Relaxed structures: P63mc MoN(10-10) on Pm-3m Ti3InN(100)

1 cell of MoN(10-10) on 2 of Ti3InN(100), with [1-210] along [011]; the film is strained by +4.8% and +3.1% in the plane and −2.7% along its normal. The learned potential PET-MAD placed the film on the substrate, for up to three pairs of terminations. DFT then relaxed up to 6 Å on each side of the interface, with the rest of the substrate held and the rest of the film rigid, and the same atoms of each slab alone.

The interface (6 In, 24 Mo, 30 N and 18 Ti atoms), relaxed in r2SCAN+rVV10:
78
Lattice="4.1785 4.1785 0 -4.1785 4.1785 0 0 0 40.32" pbc="T T F"
In -0.001 4.176 7.406
In -0.001 8.355 7.406
Ti -2.09 2.089 7.594
Ti 2.088 2.089 7.594
Ti -0.004 2.088 9.524
Ti -2.088 4.18 9.527
Ti 2.091 4.18 9.527
Ti -0.004 6.267 9.524
N 2.086 2.091 9.647
N 2.086 6.269 9.647
In 0.001 0.003 11.673
Ti -2.086 2.092 11.684
Ti 2.092 2.092 11.684
In 0.001 4.181 11.673
N -2.077 2.106 13.794
Ti 0.014 2.134 13.751
N 2.103 2.105 13.794
Ti -2.124 4.197 13.764
Ti 2.131 4.196 13.751
Ti 0.015 6.236 13.764
In -0.05 0.058 15.815
In 0.053 4.133 15.814
Ti -2.177 2.187 15.907
Ti -1.996 6.187 15.908
N 1.925 1.962 17.986
N 1.955 6.109 17.986
Ti -0.082 2.445 18.108
Ti 2.441 4.103 18.11
Ti -2.735 4.073 18.257
Ti -0.114 5.629 18.256
N -1.008 3.879 19.142
N -0.303 7.354 19.148
Mo -1.869 2.228 20.2
Mo 2.219 2.318 20.2
Mo 0.238 0.414 20.475
Mo 0.403 4.427 20.474
N 0.226 2.367 21.114
N 2.352 4.413 21.114
N -2.81 3.414 21.824
N -0.774 5.562 21.821
Mo -2.722 5.547 22.61
Mo 1.353 5.643 22.608
Mo -0.763 3.345 22.784
Mo 3.327 3.417 22.781
N -0.776 1.339 23.511
N 1.327 3.409 23.52
N -1.886 4.534 24.339
N 0.338 6.482 24.337
Mo 0.166 0.175 25.123
Mo -1.714 2.464 25.119
Mo 2.465 2.468 25.136
Mo 0.163 4.353 25.132
N 0.327 2.292 25.916
N 2.278 4.541 25.907
N -2.873 3.413 26.757
N -0.787 5.498 26.77
Mo -0.817 3.411 27.436
Mo 3.419 3.423 27.434
Mo 1.266 1.315 27.651
Mo 1.322 5.504 27.651
N -0.793 1.325 28.345
N 1.304 3.409 28.336
N -1.773 4.389 29.2
N 0.191 6.612 29.201
Mo -1.933 2.315 29.97
Mo -3.825 4.511 29.97
Mo 0.314 4.554 29.961
Mo -1.889 6.446 29.963
N 0.2 2.422 30.699
N 2.397 4.398 30.702
N -2.881 3.413 31.847
N -0.792 5.497 31.852
Mo 1.247 1.379 32.189
Mo 1.352 5.446 32.187
Mo -0.661 3.276 32.292
Mo 3.25 3.537 32.294
N -0.79 1.314 32.963
N 1.296 3.412 32.962

The strained slab of P63mc MoN(10-10) alone (24 Mo and 24 N atoms), relaxed in r2SCAN+rVV10:
48
Lattice="4.1785 4.1785 0 -4.1785 4.1785 0 0 0 26.88" pbc="T T F"
N -1.794 4.452 6.824
N 0.254 6.58 6.824
Mo -1.974 2.376 7.548
Mo -3.745 4.474 7.546
Mo 0.279 4.634 7.542
Mo -1.823 6.4 7.546
N 0.236 2.421 7.928
N 2.402 4.433 7.927
N -2.863 3.426 9.076
N -0.771 5.513 9.075
Mo 1.324 1.331 9.758
Mo -0.73 3.392 9.803
Mo 3.37 3.46 9.802
Mo 1.307 5.515 9.759
N -0.77 1.336 10.572
N 1.318 3.424 10.58
N -1.897 4.557 11.435
N 0.353 6.48 11.434
Mo 0.176 0.191 12.222
Mo -1.704 2.48 12.218
Mo 2.474 2.484 12.235
Mo 0.173 4.369 12.231
N 0.336 2.308 13.015
N 2.288 4.557 13.005
N -2.864 3.429 13.856
N -0.777 5.514 13.869
Mo -0.808 3.427 14.535
Mo 3.429 3.439 14.533
Mo 1.275 1.331 14.75
Mo 1.332 5.52 14.75
N -0.783 1.341 15.444
N 1.313 3.425 15.435
N -1.763 4.405 16.299
N 0.2 6.628 16.3
Mo -1.923 2.331 17.069
Mo -3.816 4.527 17.069
Mo 0.323 4.57 17.059
Mo -1.88 6.462 17.062
N 0.209 2.438 17.798
N 2.407 4.414 17.801
N -2.871 3.429 18.946
N -0.782 5.513 18.951
Mo 1.257 1.395 19.288
Mo 1.362 5.462 19.285
Mo -0.652 3.292 19.391
Mo 3.259 3.553 19.393
N -0.78 1.33 20.062
N 1.305 3.428 20.061

The interface (6 In, 24 Mo, 30 N and 18 Ti atoms), relaxed in r2SCAN+rVV10:
78
Lattice="4.1785 4.1785 0 -4.1785 4.1785 0 0 0 38.4" pbc="T T F"
In -0.001 4.176 6.534
In -0.001 8.355 6.534
Ti -2.09 2.089 6.722
Ti 2.088 2.089 6.722
Ti -0.004 2.088 8.652
Ti -2.088 4.18 8.655
Ti 2.091 4.18 8.655
Ti -0.004 6.267 8.652
N 2.086 2.091 8.775
N 2.086 6.269 8.775
In 0.001 0.003 10.801
Ti -2.086 2.092 10.812
Ti 2.092 2.092 10.812
In 0.001 4.181 10.801
N -2.092 2.096 12.902
Ti 0.002 2.1 12.871
Ti -2.096 4.181 12.89
Ti 2.097 4.183 12.871
N -2.085 6.268 12.902
Ti 0 6.263 12.89
Ti 2.01 2.166 14.965
In -0.006 4.181 14.97
In 4.177 4.178 14.969
Ti 2.161 6.193 14.964
Ti -2.104 4.146 16.916
Ti -0.04 6.26 16.914
N 2.017 2.151 17.045
N 2.145 6.203 17.044
Ti 0.011 2.107 17.449
Ti 2.101 4.196 17.445
N -2.187 4.243 18.781
N 0.057 6.178 18.78
Mo -2.075 2.205 19.234
Mo -1.978 6.292 19.235
Mo -0.108 4.151 19.289
Mo -0.038 8.253 19.29
N 0.056 2.016 19.847
N 2.011 4.24 19.857
N -1.163 5.327 20.951
N 1.138 7.196 20.951
Mo 0.935 0.951 21.619
Mo -0.975 3.2 21.623
Mo 3.197 3.209 21.635
Mo 0.943 5.117 21.629
N 1.109 3.033 22.397
N 3.033 5.302 22.398
N -2.083 4.173 23.252
N -0.012 6.281 23.267
Mo -4.151 4.195 23.942
Mo -0.03 4.183 23.944
Mo -2.07 2.098 24.159
Mo 2.052 2.087 24.159
N -0.002 2.099 24.84
N 2.095 4.175 24.826
N -3.202 3.222 25.687
N -0.974 5.152 25.683
Mo -1.139 3.036 26.471
Mo -3.016 5.329 26.476
Mo 1.162 5.325 26.458
Mo -1.136 7.215 26.462
N -0.968 0.978 27.258
N 0.98 3.214 27.256
N -2.113 4.204 28.124
N 0.03 6.239 28.119
Mo -2.05 2.133 28.856
Mo -0.07 4.179 28.945
Mo -2.033 6.305 28.855
Mo 0.005 8.275 28.945
N 0.029 2.061 29.62
N 2.069 4.201 29.62
N -1.073 5.246 30.74
N 1.068 7.28 30.738
Mo 0.878 1.067 31.161
Mo -0.893 3.098 31.151
Mo 3.103 3.283 31.155
Mo 1.068 5.049 31.16
N 1.095 3.072 31.873
N 3.077 5.269 31.874

The strained slab of P63mc MoN(10-10) alone (24 Mo and 24 N atoms), relaxed in r2SCAN+rVV10:
48
Lattice="4.1785 4.1785 0 -4.1785 4.1785 0 0 0 26.88" pbc="T T F"
N -2.146 4.191 6.834
N 0.003 6.222 6.834
Mo -2.107 2.276 7.528
Mo -1.91 6.266 7.53
Mo -0.121 4.183 7.576
Mo -0.008 8.246 7.572
N 0.02 2.043 7.93
N 2.03 4.21 7.939
N -1.138 5.216 9.091
N 1.025 7.227 9.089
Mo 0.935 0.989 9.798
Mo -1.068 3.113 9.784
Mo 3.107 3.122 9.791
Mo 0.98 5.125 9.804
N 1.063 3.026 10.583
N 3.023 5.259 10.585
N -2.098 4.155 11.423
N -0.032 6.27 11.439
Mo -4.156 4.195 12.129
Mo -0.036 4.183 12.13
Mo -2.075 2.097 12.346
Mo 2.047 2.087 12.345
N -0.007 2.099 13.026
N 2.09 4.175 13.012
N -3.207 3.222 13.874
N -0.979 5.152 13.869
Mo 3.037 3.036 14.648
Mo 1.157 5.325 14.645
Mo -1.144 3.036 14.658
Mo -3.021 5.329 14.662
N -0.973 0.977 15.444
N 0.975 3.214 15.442
N -2.118 4.204 16.31
N 0.025 6.238 16.305
Mo -2.055 2.133 17.043
Mo -2.038 6.304 17.041
Mo -0.075 4.179 17.131
Mo 0 8.275 17.132
N 0.024 2.061 17.806
N 2.064 4.201 17.807
N -1.078 5.246 18.927
N 1.063 7.28 18.925
Mo 0.873 1.067 19.347
Mo -0.898 3.098 19.338
Mo 3.098 3.283 19.342
Mo 1.063 5.048 19.346
N 1.089 3.071 20.059
N 3.072 5.269 20.061
